Relaxed crystal structures

AlI2Br (C2/m), relaxed in r2SCAN+D4:
{"group": "C2/m", "cell": {"a": 13.367, "b": 7.744, "c": 8.076, "beta": 127.38}, "sites": [["Al", "4i", 0.1503, 0, 0.218], ["I", "4i", 0.1879, 0, 0.5587], ["I", "4i", 0.3243, 0, 0.1911], ["Br", "4g", 0, 0.2272, 0]]}

AlBr3 (P21/c), relaxed in r2SCAN+D4:
{"group": "P2_1/a", "cell": {"a": 10.202, "b": 6.993, "c": 7.501, "beta": 96.9}, "sites": [["Al", "4e", 0.0501, 0.0938, 0.1994], ["Br", "4e", 0.1498, 0.0704, 0.9209], ["Br", "4e", 0.1686, 0.9138, 0.4075], ["Br", "4e", 0.0072, 0.4014, 0.2507]]}

AlSbBr6 (C2/m), relaxed in r2SCAN+D4:
{"group": "C2/m", "cell": {"a": 14.889, "b": 12.132, "c": 6.736, "beta": 111.95}, "sites": [["Al", "4i", 0.21, 0, 0.3694], ["Sb", "4g", 0, 0.1907, 0], ["Br", "4i", 0.1711, 0, 0.002], ["Br", "4i", 0.3695, 0, 0.5637], ["Br", "8j", 0.1033, 0.3265, 0.9054], ["Br", "8j", 0.1334, 0.1558, 0.4461]]}

Hg3Al2Br8 (P-1), relaxed in r2SCAN+D4:
{"group": "P-1", "cell": {"a": 6.732, "b": 7.622, "c": 9.818, "alpha": 110.96, "beta": 71.43, "gamma": 102.73}, "sites": [["Hg", "1a", 0, 0, 0], ["Hg", "2i", 0.209, 0.2896, 0.156], ["Al", "2i", 0.2313, 0.8082, 0.2433], ["Br", "2i", 0.2853, 0.6218, 0.3735], ["Br", "2i", 0.4672, 0.0783, 0.2741], ["Br", "2i", 0.294, 0.6299, 0.9891], ["Br", "2i", 0.8869, 0.8617, 0.3211]]}

Bi5Al3Br12 (R32), relaxed in r2SCAN+D4:
{"group": "R32", "cell": {"a": 11.59, "c": 19.428}, "sites": [["Bi", "6c", 0, 0, 0.1152], ["Bi", "9d", 0.8251, 0, 0], ["Al", "9d", 0.4593, 0, 0], ["Br", "18f", 0.4086, 0.1354, 0.0681], ["Br", "18f", 0.5132, 0.8878, 0.0785]]}

Bi5Al3Br12 (R32), relaxed in r2SCAN+D4:
{"group": "R32", "cell": {"a": 11.963, "c": 18.078}, "sites": [["Bi", "6c", 0, 0, 0.127], ["Bi", "9d", 0.8361, 0, 0], ["Al", "9d", 0.4556, 0, 0], ["Br", "18f", 0.4221, 0.1528, 0.9426], ["Br", "18f", 0.5313, 0.9214, 0.9068]]}

Pt2AlBr7 (P-1), relaxed in r2SCAN+D4:
{"group": "P-1", "cell": {"a": 6.702, "b": 7.171, "c": 13.483, "alpha": 91.36, "beta": 86.01, "gamma": 73.45}, "sites": [["Pt", "2i", 0.2262, 0.9536, 0.0694], ["Pt", "2i", 0.6729, 0.8553, 0.2119], ["Al", "2i", 1.0086, 0.7545, 0.3919], ["Br", "2i", 0.9475, 0.2369, 0.028], ["Br", "2i", 0.4017, 0.1411, 0.1677], ["Br", "2i", 0.5022, 0.6692, 0.1102], ["Br", "2i", 0.8441, 0.0478, 0.3099], ["Br", "2i", 0.9287, 0.5606, 0.261], ["Br", "2i", 0.3552, 0.6871, 0.3979], ["Br", "2i", 0.8143, 0.7649, 0.537]]}

Hg5Al2Br8 (P-1), relaxed in r2SCAN+D4:
{"group": "P-1", "cell": {"a": 6.953, "b": 7.532, "c": 10.205, "alpha": 63.99, "beta": 104.27, "gamma": 97.34}, "sites": [["Hg", "1a", 0, 0, 0], ["Hg", "2i", 0.1091, 0.0553, 0.7535], ["Hg", "2i", 0.2224, 0.1425, 0.4967], ["Al", "2i", 0.6232, 0.4412, 0.265], ["Br", "2i", 0.3947, 0.1932, 0.2437], ["Br", "2i", 0.8938, 0.4461, 0.171], ["Br", "2i", 0.7253, 0.3639, 0.5162], ["Br", "2i", 0.4645, 0.738, 0.1366]]}

Hg4AlBr4 (P-1), relaxed in r2SCAN+D4:
{"group": "P-1", "cell": {"a": 6.773, "b": 9.052, "c": 10.913, "alpha": 115.8, "beta": 107.38, "gamma": 70.84}, "sites": [["Hg", "2i", 0.0391, 0.035, 0.9031], ["Hg", "2i", 0.1535, 0.0792, 0.7067], ["Hg", "2i", 0.2342, 0.1176, 0.492], ["Hg", "2i", 0.3611, 0.1467, 0.2789], ["Al", "2i", 0.6422, 0.446, 0.2251], ["Br", "2i", 0.4845, 0.2334, 0.0506], ["Br", "2i", 0.9226, 0.4635, 0.1586], ["Br", "2i", 0.7587, 0.3884, 0.4249], ["Br", "2i", 0.3826, 0.6937, 0.2637]]}

Hg2AlBr4 (P-1), relaxed in r2SCAN+D4:
{"group": "P-1", "cell": {"a": 7.025, "b": 7.447, "c": 10.3, "alpha": 120.09, "beta": 106.06, "gamma": 89.84}, "sites": [["Hg", "2i", 0.0628, 0.0306, 0.9029], ["Hg", "2i", 0.1947, 0.1048, 0.7139], ["Al", "2i", 0.6101, 0.4321, 0.7179], ["Br", "2i", 0.3269, 0.1891, 0.5128], ["Br", "2i", 0.5039, 0.7537, 0.8104], ["Br", "2i", 0.6981, 0.3457, 0.91], ["Br", "2i", 0.8749, 0.424, 0.6262]]}

Hg5Al2Br8 (P-1), relaxed in r2SCAN+D4:
{"group": "P-1", "cell": {"a": 7.555, "b": 6.994, "c": 10.527, "alpha": 111.26, "beta": 77.11, "gamma": 81.45}, "sites": [["Hg", "1a", 0, 0, 0], ["Hg", "2i", 0.8552, 0.9377, 0.23], ["Hg", "2i", 0.7026, 0.8734, 0.4658], ["Al", "2i", 0.6565, 0.6215, 0.7452], ["Br", "2i", 0.6106, 0.9803, 0.7883], ["Br", "2i", 0.7633, 0.4318, 0.4992], ["Br", "2i", 0.8823, 0.5414, 0.8458], ["Br", "2i", 0.3823, 0.5538, 0.8399]]}

BiAlBr6 (C2/m), relaxed in r2SCAN+D4:
{"group": "C2/m", "cell": {"a": 14.764, "b": 12.513, "c": 6.79, "beta": 115.27}, "sites": [["Al", "4i", 0.2075, 0, 0.383], ["Bi", "4g", 0, 0.2034, 0], ["Br", "4i", 0.1485, 0, 0.0029], ["Br", "4i", 0.3745, 0, 0.5594], ["Br", "8j", 0.115, 0.3364, 0.9206], ["Br", "8j", 0.135, 0.1512, 0.466]]}

Hg2AlBr4 (P-1), relaxed in r2SCAN+rVV10:
{"group": "P-1", "cell": {"a": 6.948, "b": 7.398, "c": 10.179, "alpha": 120.42, "beta": 106.17, "gamma": 90.02}, "sites": [["Hg", "2i", 0.0623, 0.0282, 0.9005], ["Hg", "2i", 0.1956, 0.1027, 0.7098], ["Al", "2i", 0.6127, 0.434, 0.7175], ["Br", "2i", 0.3283, 0.1856, 0.5051], ["Br", "2i", 0.4996, 0.7551, 0.8098], ["Br", "2i", 0.7, 0.3476, 0.9121], ["Br", "2i", 0.8845, 0.4311, 0.6299]]}
